Relaxed structures from a DFT study of an adlayer of CH3 on Al-terminated γ-TiAl(110)

They can include metastable forms and reference structures, such as a clean host or a free molecule. Learned potentials proposed many of the starting structures, and made any amorphous part.

A slab (Al48C8H24Ti36), relaxed in rev-vdW-DF2 with the first 48 atoms held:
116
Lattice="12.1905 0 0 -4.0635 11.2331 0 0 0 25" pbc="T T F"
Al 0 1.404 6
Al 4.064 1.404 6
Al 8.127 1.404 6
Al 0 4.212 6
Al 4.064 4.212 6
Al 8.127 4.212 6
Al 0 7.021 6
Al 4.064 7.021 6
Al 8.127 7.021 6
Al 0 9.829 6
Al 4.064 9.829 6
Al 8.127 9.829 6
Ti 2.032 0 7.404
Ti 6.095 0 7.404
Ti 10.159 0 7.404
Ti 2.032 2.808 7.404
Ti 6.095 2.808 7.404
Ti 10.159 2.808 7.404
Ti -2.032 5.617 7.404
Ti 2.032 5.617 7.404
Ti 6.095 5.617 7.404
Ti -2.032 8.425 7.404
Ti 2.032 8.425 7.404
Ti 6.095 8.425 7.404
Al 0 1.404 8.808
Al 4.064 1.404 8.808
Al 8.127 1.404 8.808
Al 0 4.212 8.808
Al 4.064 4.212 8.808
Al 8.127 4.212 8.808
Al 0 7.021 8.808
Al 4.064 7.021 8.808
Al 8.127 7.021 8.808
Al 0 9.829 8.808
Al 4.064 9.829 8.808
Al 8.127 9.829 8.808
Ti 2.032 0 10.212
Ti 6.095 0 10.212
Ti 10.159 0 10.212
Ti 2.032 2.808 10.212
Ti 6.095 2.808 10.212
Ti 10.159 2.808 10.212
Ti -2.032 5.617 10.212
Ti 2.032 5.617 10.212
Ti 6.095 5.617 10.212
Ti -2.032 8.425 10.212
Ti 2.032 8.425 10.212
Ti 6.095 8.425 10.212
Al 0.016 1.432 11.586
Al 4.06 1.423 11.63
Al 0.001 4.245 11.627
Al 4.058 4.226 11.628
Al 8.128 4.16 11.644
Al 0.003 7.047 11.611
Al 8.134 7 11.575
Al 4.062 9.821 11.633
Al 8.148 9.83 11.582
Al 8.117 1.367 11.686
Al 4.055 7.019 11.707
Al -0.003 9.842 11.664
Ti 6.194 11.198 12.939
Ti 1.99 0.042 13.014
Ti 10.188 2.802 12.997
Ti 6.149 5.558 12.984
Ti 10.137 5.609 12.989
Ti 6.176 8.404 12.974
Ti -2.093 8.459 12.997
Ti 6.091 2.755 13.087
Ti 1.971 2.909 13.057
Ti 1.966 5.681 13.111
Ti 2.01 8.46 13.111
Ti 1.976 11.218 13.107
Al -0.014 1.423 14.289
Al 3.882 1.463 14.341
Al 4.087 4.269 14.31
Al 8.146 6.997 14.274
Al -0.22 7.068 14.296
Al 4.256 9.825 14.288
Al -0.322 4.206 14.734
Al 8.454 4.2 14.71
Al 8.301 9.845 14.723
Al -0.479 9.862 14.753
C 5.873 1.369 15.034
Al 5.025 7.022 14.984
C 1.718 7.073 15.044
H 6.515 0.424 15.066
Al 9.315 1.294 15.064
H 6.575 2.26 15.064
H 2.392 6.147 15.066
H 2.391 7.997 15.075
H 5.49 1.376 16.074
H 1.366 7.067 16.095
C 7.995 4.321 16.665
C -0.043 4.39 16.709
C 0.009 9.832 16.698
C 8.143 9.765 16.717
H 7.389 5.221 16.859
C 4.579 7.048 16.922
H 1.099 9.864 16.855
C 9.005 1.072 17.009
H 7.43 3.456 17.045
H 1.029 4.443 16.959
H 7.123 9.479 17.021
H -0.538 5.287 17.12
H 8.84 9.017 17.131
H -0.462 3.515 17.235
H 3.971 7.92 17.211
H -0.377 8.924 17.192
H -3.813 10.734 17.19
H -0.437 10.694 17.222
H 9.509 0.148 17.338
H 7.94 0.986 17.275
H 8.922 4.403 17.257
H 4.061 6.138 17.264
H 5.531 7.113 17.479
H 9.424 1.914 17.581

A slab (Al48C8H24Ti36), relaxed in rev-vdW-DF2 with the first 48 atoms held:
116
Lattice="12.1905 0 0 -4.0635 11.2331 0 0 0 25" pbc="T T F"
Al 0 1.404 6
Al 4.064 1.404 6
Al 8.127 1.404 6
Al 0 4.212 6
Al 4.064 4.212 6
Al 8.127 4.212 6
Al 0 7.021 6
Al 4.064 7.021 6
Al 8.127 7.021 6
Al 0 9.829 6
Al 4.064 9.829 6
Al 8.127 9.829 6
Ti 2.032 0 7.404
Ti 6.095 0 7.404
Ti 10.159 0 7.404
Ti 2.032 2.808 7.404
Ti 6.095 2.808 7.404
Ti 10.159 2.808 7.404
Ti -2.032 5.617 7.404
Ti 2.032 5.617 7.404
Ti 6.095 5.617 7.404
Ti -2.032 8.425 7.404
Ti 2.032 8.425 7.404
Ti 6.095 8.425 7.404
Al 0 1.404 8.808
Al 4.064 1.404 8.808
Al 8.127 1.404 8.808
Al 0 4.212 8.808
Al 4.064 4.212 8.808
Al 8.127 4.212 8.808
Al 0 7.021 8.808
Al 4.064 7.021 8.808
Al 8.127 7.021 8.808
Al 0 9.829 8.808
Al 4.064 9.829 8.808
Al 8.127 9.829 8.808
Ti 2.032 0 10.212
Ti 6.095 0 10.212
Ti 10.159 0 10.212
Ti 2.032 2.808 10.212
Ti 6.095 2.808 10.212
Ti 10.159 2.808 10.212
Ti -2.032 5.617 10.212
Ti 2.032 5.617 10.212
Ti 6.095 5.617 10.212
Ti -2.032 8.425 10.212
Ti 2.032 8.425 10.212
Ti 6.095 8.425 10.212
Al 4.071 1.387 11.643
Al 8.142 1.403 11.568
Al -0.003 4.228 11.63
Al 8.142 4.235 11.574
Al 0 7.039 11.636
Al 4.061 6.971 11.595
Al 8.133 7.062 11.621
Al 4.067 9.803 11.584
Al 8.122 9.863 11.609
Al -0.01 1.416 11.675
Al 4.054 4.174 11.692
Al 0.006 9.832 11.723
Ti 6.139 5.613 12.942
Ti 10.062 0.033 13.007
Ti 6.199 2.757 12.959
Ti 10.098 2.843 13.001
Ti 10.1 5.721 13.045
Ti 2.114 8.36 13.033
Ti 6.058 8.419 12.956
Ti 2.167 11.2 13.03
Ti 1.999 0.038 13.116
Ti 1.986 2.778 13.112
Ti 2.034 5.573 13.116
Ti -2.109 8.496 13.114
Al 4.263 1.377 14.305
Al 8.104 4.246 14.275
Al -0.204 4.253 14.339
Al 4.195 6.942 14.276
Al -0.008 7.083 14.311
Al 7.868 9.886 14.298
Al 7.921 7.022 14.641
Al 8.283 1.452 14.735
Al 4.087 9.759 14.705
Al 11.652 1.425 14.765
C 1.767 4.144 15.044
Al 5.096 4.176 14.979
Al 0.991 9.83 15.043
C -2.384 9.888 15.044
H 2.412 3.2 15.071
H 2.468 5.045 15.077
H -1.712 8.965 15.077
H -1.708 10.811 15.086
H 1.405 4.145 16.091
H -2.753 9.885 16.089
C 8.016 7.219 16.637
C -0.02 1.412 16.702
C 8.158 1.681 16.724
C 4.27 9.528 16.696
H 1.073 1.426 16.844
C 4.697 4.157 16.924
H 8.32 2.735 17.01
H 9.061 7.274 16.985
H 7.48 8.112 17.001
H 4.102 8.478 16.991
C 0.536 9.794 16.976
H 5.294 9.799 17.002
H 7.163 1.383 17.094
H 7.549 6.345 17.121
H 11.775 0.515 17.209
H -0.443 2.287 17.224
H 3.895 3.454 17.199
H -0.492 9.465 17.189
H 8.912 1.077 17.254
H 4.434 5.151 17.318
H 3.571 10.152 17.272
H 5.613 3.823 17.443
H 0.677 10.786 17.436
H 1.22 9.091 17.478

A slab (Al48C8H24Ti36), relaxed in rev-vdW-DF2 with the first 48 atoms held:
116
Lattice="12.1905 0 0 -4.0635 11.2331 0 0 0 25" pbc="T T F"
Al 0 1.404 6
Al 4.064 1.404 6
Al 8.127 1.404 6
Al 0 4.212 6
Al 4.064 4.212 6
Al 8.127 4.212 6
Al 0 7.021 6
Al 4.064 7.021 6
Al 8.127 7.021 6
Al 0 9.829 6
Al 4.064 9.829 6
Al 8.127 9.829 6
Ti 2.032 0 7.404
Ti 6.095 0 7.404
Ti 10.159 0 7.404
Ti 2.032 2.808 7.404
Ti 6.095 2.808 7.404
Ti 10.159 2.808 7.404
Ti -2.032 5.617 7.404
Ti 2.032 5.617 7.404
Ti 6.095 5.617 7.404
Ti -2.032 8.425 7.404
Ti 2.032 8.425 7.404
Ti 6.095 8.425 7.404
Al 0 1.404 8.808
Al 4.064 1.404 8.808
Al 8.127 1.404 8.808
Al 0 4.212 8.808
Al 4.064 4.212 8.808
Al 8.127 4.212 8.808
Al 0 7.021 8.808
Al 4.064 7.021 8.808
Al 8.127 7.021 8.808
Al 0 9.829 8.808
Al 4.064 9.829 8.808
Al 8.127 9.829 8.808
Ti 2.032 0 10.212
Ti 6.095 0 10.212
Ti 10.159 0 10.212
Ti 2.032 2.808 10.212
Ti 6.095 2.808 10.212
Ti 10.159 2.808 10.212
Ti -2.032 5.617 10.212
Ti 2.032 5.617 10.212
Ti 6.095 5.617 10.212
Ti -2.032 8.425 10.212
Ti 2.032 8.425 10.212
Ti 6.095 8.425 10.212
Al 4.068 1.398 11.632
Al 8.142 1.402 11.579
Al 0.001 4.213 11.616
Al 8.137 4.232 11.581
Al 4.06 6.983 11.615
Al 8.131 7.053 11.618
Al 4.068 9.799 11.587
Al 8.129 9.86 11.606
Al -0.004 1.416 11.671
Al 4.056 4.188 11.688
Al -0.004 7.032 11.681
Al -0.004 9.836 11.702
Ti 10.085 0.021 13.008
Ti 6.183 2.783 12.971
Ti 10.086 2.821 13.012
Ti 6.135 5.622 12.968
Ti 10.091 5.695 13.027
Ti 2.072 8.361 13.024
Ti 6.082 8.409 12.982
Ti 2.133 11.226 12.965
Ti 2.013 0.036 13.105
Ti 2.015 2.783 13.109
Ti 2.024 5.562 13.106
Ti -2.101 8.489 13.082
Al 4.254 1.395 14.295
Al -0.197 4.205 14.281
Al 8.108 4.233 14.296
Al 4.166 6.984 14.324
Al 4.071 9.778 14.317
Al 7.931 9.883 14.29
Al 8.04 7.014 14.641
Al -0.037 7.051 14.585
Al 8.276 1.4 14.741
Al -0.51 1.414 14.769
C 1.741 4.166 15.035
Al 5.039 4.189 14.982
H -1.651 8.929 15.014
C -2.314 9.866 15.02
H 2.401 3.229 15.067
H 2.423 5.083 15.066
Al 1.097 9.922 15.05
H -1.63 10.785 15.052
H 1.381 4.167 16.083
H -2.65 9.845 16.075
C -0.112 6.773 16.586
C 8.035 7.221 16.639
C 0.008 1.44 16.704
C 8.128 1.45 16.735
H 1.101 1.406 16.843
H -0.671 5.856 16.838
C 4.608 4.169 16.923
H 7.1 1.703 17.046
H 0.903 6.691 17.01
H 9.059 7.229 17.047
H 7.523 8.142 16.967
C 0.77 10.08 16.998
H 7.498 6.375 17.099
H -0.62 7.605 17.096
H 8.389 0.482 17.195
H 11.761 0.575 17.232
H 8.804 2.211 17.16
H -0.37 2.347 17.205
H 4.079 3.257 17.239
H 4.017 5.04 17.246
H -0.297 10.122 17.267
H 1.243 11.011 17.352
H 5.566 4.2 17.472
H 1.22 9.238 17.546

A slab (Al48C10H30Ti36), relaxed in rev-vdW-DF2 with the first 48 atoms held:
124
Lattice="12.1905 0 0 -4.0635 11.2331 0 0 0 25" pbc="T T F"
Al 0 1.404 6
Al 4.064 1.404 6
Al 8.127 1.404 6
Al 0 4.212 6
Al 4.064 4.212 6
Al 8.127 4.212 6
Al 0 7.021 6
Al 4.064 7.021 6
Al 8.127 7.021 6
Al 0 9.829 6
Al 4.064 9.829 6
Al 8.127 9.829 6
Ti 2.032 0 7.404
Ti 6.095 0 7.404
Ti 10.159 0 7.404
Ti 2.032 2.808 7.404
Ti 6.095 2.808 7.404
Ti 10.159 2.808 7.404
Ti -2.032 5.617 7.404
Ti 2.032 5.617 7.404
Ti 6.095 5.617 7.404
Ti -2.032 8.425 7.404
Ti 2.032 8.425 7.404
Ti 6.095 8.425 7.404
Al 0 1.404 8.808
Al 4.064 1.404 8.808
Al 8.127 1.404 8.808
Al 0 4.212 8.808
Al 4.064 4.212 8.808
Al 8.127 4.212 8.808
Al 0 7.021 8.808
Al 4.064 7.021 8.808
Al 8.127 7.021 8.808
Al 0 9.829 8.808
Al 4.064 9.829 8.808
Al 8.127 9.829 8.808
Ti 2.032 0 10.212
Ti 6.095 0 10.212
Ti 10.159 0 10.212
Ti 2.032 2.808 10.212
Ti 6.095 2.808 10.212
Ti 10.159 2.808 10.212
Ti -2.032 5.617 10.212
Ti 2.032 5.617 10.212
Ti 6.095 5.617 10.212
Ti -2.032 8.425 10.212
Ti 2.032 8.425 10.212
Ti 6.095 8.425 10.212
Al 0.001 1.437 11.603
Al 4.086 1.409 11.598
Al 8.131 1.375 11.612
Al -0.011 4.234 11.635
Al 8.133 4.199 11.58
Al 8.134 7.022 11.561
Al -0.002 7.057 11.608
Al 4.059 9.787 11.601
Al 8.139 9.852 11.584
Al 4.048 4.181 11.732
Al 4.047 6.982 11.707
Al 0.004 9.877 11.71
Ti 6.16 8.389 12.913
Ti 6.11 11.19 12.913
Ti 10.102 2.854 12.976
Ti 6.188 5.53 12.997
Ti 10.108 5.665 12.955
Ti -2.111 8.527 13.017
Ti 6.247 2.755 13.09
Ti 1.934 5.624 13.085
Ti 2.019 8.424 13.102
Ti 2.139 11.209 13.091
Ti 1.898 0.09 13.164
Ti 1.889 2.835 13.199
Al 4.085 1.418 14.146
Al -0.309 1.436 14.289
Al 8.125 7.026 14.251
Al -0.219 7.07 14.28
Al 4.265 9.756 14.272
Al 4.177 4.235 14.573
Al -0.252 9.863 14.641
Al -0.534 4.267 14.728
Al 8.38 4.262 14.731
Al 7.971 9.795 14.654
Al 9.02 1.332 14.928
C 5.934 1.362 15.036
H 2.369 6.042 15.02
C 1.732 6.999 15.017
Al 5.176 7.056 15.008
H 6.574 0.413 15.073
H 6.615 2.28 15.061
H 2.44 7.895 15.05
C 1.347 1.541 15.458
H 1.946 2.471 15.565
H 1.983 0.664 15.679
H 5.55 1.374 16.073
H 1.385 6.992 16.069
H 0.63 1.586 16.311
C 4.033 3.962 16.581
C 0.136 9.893 16.619
C -0.147 4.363 16.694
C 8.202 4.448 16.727
C 7.974 9.875 16.66
H 1.214 9.793 16.827
C 8.756 1.095 16.887
H 3.67 2.959 16.861
H 0.929 4.409 16.921
H 5.024 4.097 17.043
H 3.35 4.69 17.046
H 8.114 5.511 17.009
C 4.833 7.246 16.953
H -3.199 10.05 17.048
H 7.305 3.936 17.11
H -0.624 5.262 17.122
H 7.623 8.92 17.085
H -0.388 9.063 17.123
H 7.316 10.666 17.057
H -0.211 10.825 17.097
H 8.705 0.028 17.158
H -0.566 3.496 17.232
H 3.771 7.154 17.226
H 7.864 1.594 17.291
H 9.075 4.037 17.258
H 5.183 8.237 17.286
H 9.63 1.525 17.408
H 5.389 6.481 17.519

A slab (Al48C10H30Ti36), relaxed in rev-vdW-DF2 with the first 48 atoms held:
124
Lattice="12.1905 0 0 -4.0635 11.2331 0 0 0 25" pbc="T T F"
Al 0 1.404 6
Al 4.064 1.404 6
Al 8.127 1.404 6
Al 0 4.212 6
Al 4.064 4.212 6
Al 8.127 4.212 6
Al 0 7.021 6
Al 4.064 7.021 6
Al 8.127 7.021 6
Al 0 9.829 6
Al 4.064 9.829 6
Al 8.127 9.829 6
Ti 2.032 0 7.404
Ti 6.095 0 7.404
Ti 10.159 0 7.404
Ti 2.032 2.808 7.404
Ti 6.095 2.808 7.404
Ti 10.159 2.808 7.404
Ti -2.032 5.617 7.404
Ti 2.032 5.617 7.404
Ti 6.095 5.617 7.404
Ti -2.032 8.425 7.404
Ti 2.032 8.425 7.404
Ti 6.095 8.425 7.404
Al 0 1.404 8.808
Al 4.064 1.404 8.808
Al 8.127 1.404 8.808
Al 0 4.212 8.808
Al 4.064 4.212 8.808
Al 8.127 4.212 8.808
Al 0 7.021 8.808
Al 4.064 7.021 8.808
Al 8.127 7.021 8.808
Al 0 9.829 8.808
Al 4.064 9.829 8.808
Al 8.127 9.829 8.808
Ti 2.032 0 10.212
Ti 6.095 0 10.212
Ti 10.159 0 10.212
Ti 2.032 2.808 10.212
Ti 6.095 2.808 10.212
Ti 10.159 2.808 10.212
Ti -2.032 5.617 10.212
Ti 2.032 5.617 10.212
Ti 6.095 5.617 10.212
Ti -2.032 8.425 10.212
Ti 2.032 8.425 10.212
Ti 6.095 8.425 10.212
Al 0.001 1.437 11.603
Al 4.086 1.409 11.598
Al 8.131 1.375 11.612
Al -0.011 4.234 11.634
Al 8.133 4.199 11.58
Al 8.134 7.022 11.561
Al -0.002 7.057 11.608
Al 4.059 9.787 11.601
Al 8.139 9.852 11.584
Al 4.048 4.181 11.733
Al 4.047 6.982 11.707
Al 0.004 9.877 11.709
Ti 6.16 8.389 12.913
Ti 6.11 11.19 12.913
Ti 10.102 2.854 12.976
Ti 6.189 5.53 12.997
Ti 10.109 5.665 12.955
Ti -2.111 8.527 13.016
Ti 6.248 2.755 13.09
Ti 1.934 5.624 13.084
Ti 2.019 8.424 13.102
Ti 2.138 11.209 13.091
Ti 1.899 0.09 13.164
Ti 1.889 2.835 13.199
Al 4.085 1.419 14.146
Al -0.309 1.436 14.289
Al 8.125 7.026 14.251
Al -0.219 7.07 14.28
Al 4.264 9.755 14.272
Al 4.178 4.234 14.573
Al -0.251 9.863 14.641
Al -0.535 4.267 14.729
Al 8.381 4.263 14.731
Al 7.973 9.795 14.653
Al 9.018 1.331 14.927
C 5.934 1.361 15.036
H 2.369 6.042 15.02
C 1.732 6.998 15.016
Al 5.177 7.056 15.009
H 2.44 7.895 15.05
H 6.575 0.413 15.071
H 6.616 2.28 15.06
C 1.347 1.541 15.458
H 1.945 2.472 15.566
H 1.983 0.664 15.678
H 5.552 1.373 16.074
H 1.386 6.991 16.069
H 0.63 1.585 16.311
C 4.035 3.961 16.581
C 0.137 9.892 16.619
C -0.146 4.364 16.694
C 8.207 4.45 16.727
C 7.975 9.874 16.66
H 1.216 9.793 16.826
C 8.749 1.093 16.885
H 3.667 2.96 16.862
H 0.931 4.41 16.92
H 5.027 4.092 17.041
H 3.357 4.693 17.047
H 8.147 5.515 17.011
C 4.835 7.246 16.954
H -3.201 10.068 17.048
H 7.296 3.961 17.108
H -0.623 5.262 17.123
H 7.642 8.912 17.085
H -0.385 9.061 17.122
H 7.302 10.652 17.056
H -0.211 10.823 17.098
H 8.657 0.028 17.153
H -0.563 3.496 17.233
H 3.772 7.156 17.226
H 7.879 1.627 17.294
H 9.068 4.016 17.259
H 5.186 8.236 17.286
H 9.64 1.486 17.404
H 5.389 6.48 17.52

A slab (Al48C10H30Ti36), relaxed in rev-vdW-DF2 with the first 48 atoms held:
124
Lattice="12.1905 0 0 -4.0635 11.2331 0 0 0 25" pbc="T T F"
Al 0 1.404 6
Al 4.064 1.404 6
Al 8.127 1.404 6
Al 0 4.212 6
Al 4.064 4.212 6
Al 8.127 4.212 6
Al 0 7.021 6
Al 4.064 7.021 6
Al 8.127 7.021 6
Al 0 9.829 6
Al 4.064 9.829 6
Al 8.127 9.829 6
Ti 2.032 0 7.404
Ti 6.095 0 7.404
Ti 10.159 0 7.404
Ti 2.032 2.808 7.404
Ti 6.095 2.808 7.404
Ti 10.159 2.808 7.404
Ti -2.032 5.617 7.404
Ti 2.032 5.617 7.404
Ti 6.095 5.617 7.404
Ti -2.032 8.425 7.404
Ti 2.032 8.425 7.404
Ti 6.095 8.425 7.404
Al 0 1.404 8.808
Al 4.064 1.404 8.808
Al 8.127 1.404 8.808
Al 0 4.212 8.808
Al 4.064 4.212 8.808
Al 8.127 4.212 8.808
Al 0 7.021 8.808
Al 4.064 7.021 8.808
Al 8.127 7.021 8.808
Al 0 9.829 8.808
Al 4.064 9.829 8.808
Al 8.127 9.829 8.808
Ti 2.032 0 10.212
Ti 6.095 0 10.212
Ti 10.159 0 10.212
Ti 2.032 2.808 10.212
Ti 6.095 2.808 10.212
Ti 10.159 2.808 10.212
Ti -2.032 5.617 10.212
Ti 2.032 5.617 10.212
Ti 6.095 5.617 10.212
Ti -2.032 8.425 10.212
Ti 2.032 8.425 10.212
Ti 6.095 8.425 10.212
Al 4.076 1.403 11.63
Al 8.131 1.4 11.563
Al -0.007 4.211 11.607
Al 8.149 4.239 11.587
Al 4.057 6.96 11.587
Al 8.134 7.069 11.608
Al 4.063 9.792 11.578
Al 8.127 9.864 11.594
Al -0.011 1.413 11.674
Al 4.064 4.185 11.698
Al 0.001 7.037 11.666
Al 0.004 9.841 11.701
Ti 6.054 8.402 12.918
Ti 10.059 0.015 12.983
Ti 6.21 2.785 12.988
Ti 10.081 2.816 12.974
Ti 6.17 5.607 12.978
Ti 10.115 5.722 12.989
Ti 2.089 8.349 13.021
Ti 2.15 11.207 12.977
Ti 2.012 0.046 13.092
Ti 2.003 2.782 13.1
Ti 1.993 5.559 13.093
Ti -2.088 8.507 13.085
Al 4.257 1.401 14.285
Al -0.242 4.2 14.282
Al 4.157 6.919 14.251
Al 7.88 9.899 14.269
Al 8.138 4.253 14.603
Al -0.06 7.045 14.588
Al 7.984 7.083 14.572
Al 4.098 9.723 14.639
Al 8.186 1.375 14.663
Al 11.614 1.417 14.759
C 1.707 4.163 15.023
Al 5.038 4.193 14.989
H -1.706 8.95 15.021
C -2.372 9.887 15.003
Al 0.981 9.892 14.997
H -1.693 10.809 15.043
H 2.369 3.23 15.065
H 2.391 5.077 15.061
H 1.336 4.167 16.067
H -2.717 9.875 16.056
C 8.754 4.4 16.516
C 7.899 7.551 16.535
C 7.792 1.335 16.632
H 9.392 5.288 16.628
C -0.054 6.757 16.589
C 4.397 9.347 16.596
C -0.025 1.421 16.685
H 4.845 8.348 16.732
H 7.439 8.537 16.718
H 1.07 1.393 16.808
H 9.362 3.516 16.758
H 7.201 0.444 16.883
H 7.202 2.218 16.917
C 4.534 4.19 16.913
H -0.459 5.767 16.86
C 0.549 10.079 16.928
H 0.968 6.833 16.995
H 8.894 7.541 17.011
H 5.1 10.08 17.023
H 7.267 6.812 17.054
H -0.678 7.503 17.106
H 11.744 0.547 17.211
H -0.4 2.32 17.203
H 3.923 3.32 17.201
H 4.001 5.103 17.222
H 3.469 9.38 17.189
H -0.523 9.991 17.159
H 8.704 1.319 17.251
H 7.936 4.471 17.25
H 0.889 11.067 17.278
H 5.468 4.141 17.499
H 1.076 9.311 17.515

A slab (Al48C10H30Ti36), relaxed in rev-vdW-DF2 with the first 48 atoms held:
124
Lattice="12.1905 0 0 -4.0635 11.2331 0 0 0 25" pbc="T T F"
Al 0 1.404 6
Al 4.064 1.404 6
Al 8.127 1.404 6
Al 0 4.212 6
Al 4.064 4.212 6
Al 8.127 4.212 6
Al 0 7.021 6
Al 4.064 7.021 6
Al 8.127 7.021 6
Al 0 9.829 6
Al 4.064 9.829 6
Al 8.127 9.829 6
Ti 2.032 0 7.404
Ti 6.095 0 7.404
Ti 10.159 0 7.404
Ti 2.032 2.808 7.404
Ti 6.095 2.808 7.404
Ti 10.159 2.808 7.404
Ti -2.032 5.617 7.404
Ti 2.032 5.617 7.404
Ti 6.095 5.617 7.404
Ti -2.032 8.425 7.404
Ti 2.032 8.425 7.404
Ti 6.095 8.425 7.404
Al 0 1.404 8.808
Al 4.064 1.404 8.808
Al 8.127 1.404 8.808
Al 0 4.212 8.808
Al 4.064 4.212 8.808
Al 8.127 4.212 8.808
Al 0 7.021 8.808
Al 4.064 7.021 8.808
Al 8.127 7.021 8.808
Al 0 9.829 8.808
Al 4.064 9.829 8.808
Al 8.127 9.829 8.808
Ti 2.032 0 10.212
Ti 6.095 0 10.212
Ti 10.159 0 10.212
Ti 2.032 2.808 10.212
Ti 6.095 2.808 10.212
Ti 10.159 2.808 10.212
Ti -2.032 5.617 10.212
Ti 2.032 5.617 10.212
Ti 6.095 5.617 10.212
Ti -2.032 8.425 10.212
Ti 2.032 8.425 10.212
Ti 6.095 8.425 10.212
Al 4.063 1.369 11.61
Al 8.153 1.428 11.594
Al -0.006 4.215 11.616
Al 4.041 4.186 11.644
Al 8.141 4.233 11.576
Al 4.058 7.001 11.573
Al 8.137 7.036 11.642
Al 4.082 9.823 11.583
Al 8.128 9.854 11.605
Al 0 1.418 11.674
Al -0.001 7.025 11.692
Al 0.001 9.818 11.701
Ti 6.114 2.764 12.902
Ti 6.068 5.645 12.905
Ti 10.089 0.072 13.021
Ti 2.127 8.392 13.014
Ti 6.057 8.444 12.953
Ti 2.161 11.213 12.973
Ti 2.066 2.74 13.104
Ti 10.104 2.851 13.134
Ti 2.079 5.596 13.076
Ti 10.122 5.656 13.149
Ti -2.108 8.43 13.087
Ti -2.045 11.226 13.11
Al 0.017 4.217 14.214
Al 7.878 4.244 14.188
Al 4.26 1.354 14.275
Al 4.163 6.991 14.268
Al 7.91 9.849 14.284
Al -0.148 1.347 14.609
Al 7.919 7.015 14.609
Al 0.122 7.114 14.556
Al 8.059 1.44 14.658
Al 4.08 9.783 14.67
Al 4.986 4.193 14.906
H 2.527 3.235 15.048
C 1.882 4.179 15.02
H 2.558 5.101 15.024
H -1.657 8.843 15.001
C -2.316 9.789 14.998
Al 1.071 9.937 15.039
H -1.631 10.704 15.051
C 10.582 4.205 15.416
H 9.925 3.315 15.512
H 9.998 5.132 15.593
H -2.667 9.758 16.049
H 1.522 4.201 16.067
H -0.936 4.12 16.296
C 0.077 1.451 16.612
C 0.127 6.913 16.57
C 8 7.152 16.617
C 8.016 1.713 16.656
C 4.346 9.602 16.659
H 0.883 2.131 16.935
H 8.044 2.78 16.935
C 4.642 4.161 16.863
H -0.132 5.903 16.921
H 5.328 10.023 16.931
H 0.325 0.455 17.016
H 1.134 7.145 16.951
H 9.036 7.172 16.994
H 7.483 8.054 16.986
H 4.348 8.539 16.956
C 0.644 10.182 16.965
H 7.084 1.296 17.071
H 11.331 1.767 17.101
H 7.493 6.285 17.075
H -0.581 7.605 17.053
H 8.86 1.215 17.16
H 4.01 3.317 17.18
H 4.186 5.092 17.237
H -0.429 10.1 17.195
H 3.58 10.117 17.258
H 0.976 11.188 17.273
H 5.618 4.044 17.365
H 1.177 9.446 17.585
